Relaxed structures: Fm-3m TaC(100) on Fddd TiSi2(111)

9 cells of TaC(100) on 4 of TiSi2(111), with [011] along [1-21]; the film is strained by +3.7% and −2.9% in the plane and +0.1% along its normal. The learned potential PET-MAD placed the film on the substrate, for up to three pairs of terminations. DFT then relaxed up to 6 Å on each side of the interface, with the rest of the substrate held and the rest of the film rigid, and the same atoms of each slab alone.

The interface (54 C, 64 Si, 54 Ta and 32 Ti atoms), relaxed in r2SCAN+rVV10:
204
Lattice="8.3134 -4.729 0 2.399 9.4581 0 0 0 40.32" pbc="T T F"
Si 2.395 -0.76 6.74
Si 7.151 -0.76 6.74
Si 3.594 3.969 6.74
Si 8.351 3.969 6.74
Si 8.448 -2.696 7.318
Si 4.891 2.034 7.318
Si 9.648 2.034 7.318
Si 6.091 6.763 7.318
Ti 4.818 -0.42 7.663
Ti 1.262 4.309 7.663
Ti 6.018 4.309 7.663
Ti 2.461 9.039 7.663
Ti 5.993 -3.191 8.463
Ti 2.436 1.538 8.463
Ti 7.193 1.538 8.463
Ti 3.636 6.267 8.463
Si 2.482 -0.974 9.074
Si 7.238 -0.974 9.074
Si 3.681 3.755 9.074
Si 8.438 3.755 9.074
Si 8.402 -3.79 9.805
Si 4.845 0.939 9.805
Si 9.602 0.939 9.805
Si 6.045 5.668 9.805
Si 4.775 -1.561 10.077
Si 1.218 3.168 10.077
Si 5.975 3.168 10.077
Si 2.418 7.897 10.077
Si 2.374 0.414 11.051
Si 7.13 0.414 11.051
Si 3.574 5.144 11.051
Si 8.33 5.144 11.051
Ti 7.188 -2.147 11.361
Ti 3.631 2.582 11.361
Ti 8.388 2.582 11.361
Ti 4.831 7.311 11.361
Ti 4.798 -0.218 12.267
Ti 1.241 4.511 12.267
Ti 5.998 4.511 12.267
Ti 2.441 9.24 12.267
Si 4.819 -2.74 12.591
Si 1.262 1.989 12.591
Si 6.018 1.989 12.591
Si 2.461 6.718 12.591
Si 2.441 -0.826 13.52
Si 7.197 -0.826 13.52
Si 3.64 3.903 13.52
Si 8.397 3.903 13.52
Si 7.135 -3.327 13.801
Si 3.578 1.402 13.801
Si 8.334 1.402 13.801
Si 4.777 6.131 13.801
Si 4.757 -1.414 14.73
Si 1.2 3.315 14.73
Si 5.956 3.315 14.73
Si 2.399 8.044 14.73
Ti 1.22 0.793 15.054
Ti 5.977 0.793 15.054
Ti 2.42 5.522 15.054
Ti 7.176 5.522 15.054
Ti 7.135 -2.018 16.005
Ti 3.562 2.701 15.991
Ti 8.336 2.728 15.972
Ti 4.787 7.463 15.972
Si 4.823 4.875 16.209
Si 3.623 0.185 16.299
Si 8.378 0.173 16.255
Si 9.58 4.943 16.29
Si 5.961 2.152 17.233
Si 2.478 6.846 17.191
Si 4.828 -2.616 17.261
Si 1.2 2.13 17.285
Si 5.925 -0.414 17.524
Si 2.352 4.359 17.488
Si 7.101 4.397 17.531
Si 1.172 -0.352 17.57
Si 4.768 6.22 18.133
Si 8.335 1.497 18.295
Si 3.602 1.514 18.397
Si 7.111 -3.185 18.586
Ti 9.48 3.706 18.569
Ti 4.767 3.797 18.843
Ti 3.577 -1.086 18.918
Ti 8.325 -0.933 18.898
Ti 5.934 0.895 19.602
Ti 2.338 5.636 19.669
Si 7.195 3.075 19.781
Ti 1.135 1.004 19.912
Si 2.465 3.1 19.875
Si 3.341 8.016 19.945
Ti 7.266 5.536 20.116
Si 6.062 -1.571 20.387
Si 4.795 6.226 20.435
Si 3.673 0.616 20.753
Si 8.292 1.048 20.769
Si 9.59 4.267 20.839
C 6.245 -1.442 22.408
C 0.692 1.657 22.444
C 5.139 2.727 22.545
C 2.401 4.309 22.514
C 6.939 5.35 22.458
Ta 3.865 -2.08 22.614
C 3.445 0.06 22.584
C 7.94 1.12 22.621
Ta 7.227 3.223 22.627
C 9.644 3.757 22.604
C 4.126 6.926 22.561
Ta 6.802 -3.472 22.675
Ta 8.605 -0.987 22.694
Ta 1.235 -0.41 22.7
Ta 5.623 0.62 22.682
Ta 2.917 2.238 22.713
Ta 4.543 4.767 22.691
Ta 1.967 6.393 22.701
C 6.702 -3.582 24.81
C 3.983 -2.014 24.773
Ta 6.254 -1.459 24.808
C 8.506 -0.955 24.793
C 1.236 -0.419 24.822
Ta 3.461 0.086 24.806
C 5.665 0.613 24.8
Ta 7.877 1.132 24.791
Ta 0.592 1.628 24.82
C 2.917 2.194 24.837
C 7.447 3.255 24.774
Ta 9.707 3.797 24.8
C 4.653 4.824 24.812
Ta 6.917 5.346 24.759
C 1.863 6.4 24.81
Ta 4.132 6.941 24.832
Ta 5.231 2.724 24.851
Ta 2.408 4.309 24.854
Ta 6.756 -3.581 27.006
Ta 3.952 -2.026 27
C 6.201 -1.49 27.024
Ta 8.447 -0.959 26.988
Ta 1.188 -0.428 27.002
C 3.443 0.088 27.038
Ta 5.704 0.615 27.001
C 7.953 1.15 27.04
C 0.687 1.674 27.04
Ta 2.96 2.207 27.009
Ta 7.383 3.233 26.999
C 9.643 3.766 27.036
Ta 4.64 4.82 27.007
C 6.9 5.345 27.021
Ta 1.911 6.406 27.007
C 4.125 6.924 27.047
C 5.163 2.716 27.057
C 2.393 4.296 27.053
C 6.743 -3.586 29.247
C 3.972 -2.009 29.247
Ta 6.219 -1.484 29.247
C 8.467 -0.959 29.247
C 1.201 -0.433 29.247
Ta 3.448 0.092 29.247
C 5.696 0.618 29.247
Ta 7.943 1.143 29.247
Ta 0.677 1.669 29.247
C 2.924 2.194 29.247
Ta 5.172 2.72 29.247
C 7.419 3.245 29.247
Ta 9.666 3.77 29.247
Ta 2.401 4.296 29.247
C 4.648 4.821 29.247
Ta 6.895 5.347 29.247
C 1.877 6.398 29.247
Ta 4.124 6.923 29.247
Ta 6.746 -3.586 31.418
Ta 3.975 -2.01 31.418
Ta 8.47 -0.959 31.418
Ta 1.204 -0.434 31.418
Ta 5.698 0.617 31.418
Ta 2.927 2.194 31.418
Ta 7.422 3.245 31.418
Ta 4.651 4.821 31.418
Ta 1.88 6.397 31.418
C 6.221 -1.486 31.492
C 3.45 0.091 31.492
C 7.944 1.142 31.492
C 0.679 1.667 31.492
C 5.173 2.718 31.492
C 9.668 3.769 31.492
C 2.402 4.295 31.492
C 6.897 5.345 31.492
C 4.126 6.922 31.492
Ta 6.225 -1.483 33.547
Ta 3.454 0.094 33.547
Ta 7.949 1.144 33.547
Ta 0.683 1.67 33.547
Ta 5.178 2.721 33.547
Ta 9.672 3.772 33.547
Ta 2.406 4.297 33.547
Ta 6.901 5.348 33.547
Ta 4.13 6.924 33.547
C 6.75 -3.586 33.773
C 3.979 -2.01 33.773
C 8.473 -0.959 33.773
C 1.208 -0.433 33.773
C 5.702 0.618 33.773
C 2.931 2.194 33.773
C 7.425 3.245 33.773
C 4.654 4.821 33.773
C 1.883 6.398 33.773

The strained slab of Fm-3m TaC(100) alone (54 C and 54 Ta atoms), relaxed in r2SCAN+rVV10:
108
Lattice="8.3134 -4.729 0 2.399 9.4581 0 0 0 25.6" pbc="T T F"
C 6.217 -1.532 7.189
C 3.44 0.048 7.152
C 7.909 1.094 7.171
C 0.647 1.623 7.185
C 5.159 2.673 7.189
C 9.672 3.726 7.18
C 2.405 4.255 7.165
C 6.87 5.298 7.155
C 4.103 6.879 7.19
Ta 6.741 -3.637 7.386
Ta 3.956 -2.056 7.375
Ta 8.438 -1.003 7.386
Ta 1.177 -0.473 7.384
Ta 5.688 0.568 7.38
Ta 2.921 2.152 7.378
Ta 7.391 3.196 7.381
Ta 4.632 4.778 7.378
Ta 1.878 6.353 7.385
C 6.784 -3.627 9.447
C 3.947 -2.058 9.446
C 8.383 -1.017 9.447
C 1.144 -0.48 9.446
C 5.704 0.57 9.444
C 2.96 2.162 9.446
C 7.34 3.182 9.446
C 4.624 4.777 9.443
C 1.937 6.369 9.447
Ta 6.112 -1.565 9.505
Ta 3.416 0.044 9.513
Ta 8.02 1.122 9.513
Ta 0.773 1.66 9.509
Ta 5.138 2.666 9.501
Ta 9.545 3.69 9.51
Ta 2.312 4.233 9.513
Ta 6.923 5.308 9.513
Ta 4.184 6.906 9.503
Ta 6.678 -3.648 11.643
Ta 3.958 -2.057 11.642
Ta 8.502 -0.993 11.639
Ta 1.242 -0.46 11.647
Ta 2.896 2.151 11.64
Ta 7.425 3.199 11.637
Ta 1.824 6.347 11.637
C 6.222 -1.528 11.709
C 3.446 0.051 11.716
Ta 5.653 0.56 11.652
C 7.899 1.087 11.714
C 0.642 1.619 11.711
C 5.161 2.674 11.709
C 9.68 3.732 11.711
C 2.418 4.262 11.715
Ta 4.653 4.783 11.654
C 6.864 5.294 11.716
C 4.101 6.878 11.709
C 6.73 -3.631 13.91
C 3.959 -2.055 13.91
Ta 6.206 -1.529 13.91
C 8.454 -1.004 13.91
C 1.188 -0.479 13.91
Ta 3.435 0.047 13.91
C 5.682 0.572 13.91
Ta 7.93 1.098 13.91
Ta 0.664 1.623 13.91
C 2.911 2.149 13.91
Ta 5.159 2.674 13.91
C 7.406 3.2 13.91
Ta 9.653 3.725 13.91
Ta 2.387 4.251 13.91
C 4.635 4.776 13.91
Ta 6.882 5.301 13.91
C 1.864 6.352 13.91
Ta 4.111 6.878 13.91
Ta 6.733 -3.632 16.08
Ta 3.962 -2.055 16.08
Ta 8.456 -1.004 16.08
Ta 1.191 -0.479 16.08
Ta 5.685 0.572 16.08
Ta 2.914 2.148 16.08
Ta 7.409 3.199 16.08
Ta 4.638 4.776 16.08
Ta 1.866 6.352 16.08
C 6.208 -1.531 16.155
C 3.437 0.045 16.155
C 7.931 1.096 16.155
C 0.665 1.622 16.155
C 5.16 2.673 16.155
C 9.655 3.724 16.155
C 2.389 4.249 16.155
C 6.883 5.3 16.155
C 4.112 6.876 16.155
Ta 6.212 -1.528 18.21
Ta 3.441 0.048 18.21
Ta 7.936 1.099 18.21
Ta 0.67 1.625 18.21
Ta 5.165 2.675 18.21
Ta 9.659 3.726 18.21
Ta 2.393 4.252 18.21
Ta 6.888 5.303 18.21
Ta 4.117 6.879 18.21
C 6.737 -3.631 18.435
C 3.965 -2.055 18.435
C 8.46 -1.004 18.435
C 1.194 -0.479 18.435
C 5.689 0.572 18.435
C 2.918 2.149 18.435
C 7.412 3.2 18.435
C 4.641 4.776 18.435
C 1.87 6.352 18.435
